Relaxed point defects in Si2P2H7 (P-1)

Each is one defect in a periodic cell, named by the atoms that it adds and removes. Nearby atoms may have rearranged, and its site needn't be the most stable one. Unless it was free, the lattice is the bulk crystal's, which may come from another functional.

One Si vacancy (H56P16Si15), relaxed in r2SCAN:
87
Lattice="-0.7211 -10.0599 -0.1095 7.3876 -25.2331 -0.311 1.4814 -12.583 14.4616" pbc="T T T"
H 3.077 -19.398 -0.136
H 4.173 -23.572 0.272
H 0.302 -13.433 0.346
H 0.732 -8.499 0.429
Si 3.892 -14.539 0.777
Si -0.304 -9.492 0.826
Si 0.03 -4.394 0.887
H 6.284 -28.917 1.227
H 6.676 -23.913 1.241
H 2.759 -13.834 1.435
P 4.217 -26.045 2.065
P 4.648 -20.954 2.115
H 6.815 -36.753 2.315
H 7.322 -31.731 2.341
P 0.668 -10.902 2.307
P 1.116 -5.778 2.321
H 3.477 -21.675 2.461
H 3.729 -16.676 2.466
H 5.519 -21.981 2.57
H 5.016 -28.945 3.433
H 5.324 -24.059 3.564
H 1.497 -13.824 3.679
H 1.783 -8.807 3.659
P 4.128 -24.757 3.892
P 4.588 -19.641 3.898
P 0.304 -14.522 4.016
P 0.611 -9.509 4.058
H 6.14 -31.663 4.652
H 6.427 -26.777 4.664
H 2.212 -21.561 4.691
H 2.556 -16.6 4.77
Si 4.947 -31.018 5.257
Si 5.258 -26.118 5.299
Si 1.409 -15.912 5.414
Si 1.778 -10.844 5.461
H 4.335 -27.166 5.799
H 4.722 -22.021 5.785
H 0.456 -16.942 5.897
H 0.857 -11.894 5.962
H 5.357 -30.222 6.444
H 5.71 -25.28 6.44
H 1.528 -20.082 6.497
H 1.883 -15.106 6.569
H 6.269 -32.83 7.514
H 2.493 -22.748 7.476
H 6.624 -27.788 7.559
H 2.757 -17.652 7.694
H 7.319 -35.995 8.099
H 7.665 -30.965 8.168
H 3.423 -25.827 8.199
H 3.803 -20.865 8.252
Si 6.374 -37.026 8.594
Si 6.73 -32.006 8.662
Si 2.868 -21.941 8.666
Si 3.225 -16.81 8.826
H 5.571 -31.334 9.3
H 5.944 -26.279 9.34
H 1.659 -21.312 9.252
H 2.067 -16.143 9.471
P 7.49 -38.393 10.005
P 7.866 -33.352 10.08
P 3.662 -28.207 10.123
P 3.954 -23.263 10.141
H 6.298 -39.08 10.368
H 6.683 -34.046 10.461
H 2.76 -23.962 10.478
H 3.207 -18.858 10.605
H 4.192 -31.123 11.335
H 4.811 -26.199 11.597
P 7.089 -42.038 11.736
H 0.91 -16.141 11.694
H 1.236 -11.114 11.74
P 7.435 -37.042 11.787
P 3.764 -21.811 11.826
P 3.598 -26.872 11.917
H 5.776 -29.011 12.7
H 1.568 -23.95 12.734
H 5.409 -33.673 12.784
H 1.925 -18.88 12.826
Si 8.167 -43.422 13.169
Si 8.542 -38.426 13.198
Si 4.197 -32.989 13.301
Si 4.642 -28.291 13.342
H 7.567 -39.463 13.632
H 7.918 -34.406 13.706
H 3.638 -29.308 13.754
H 4.021 -23.947 14.016
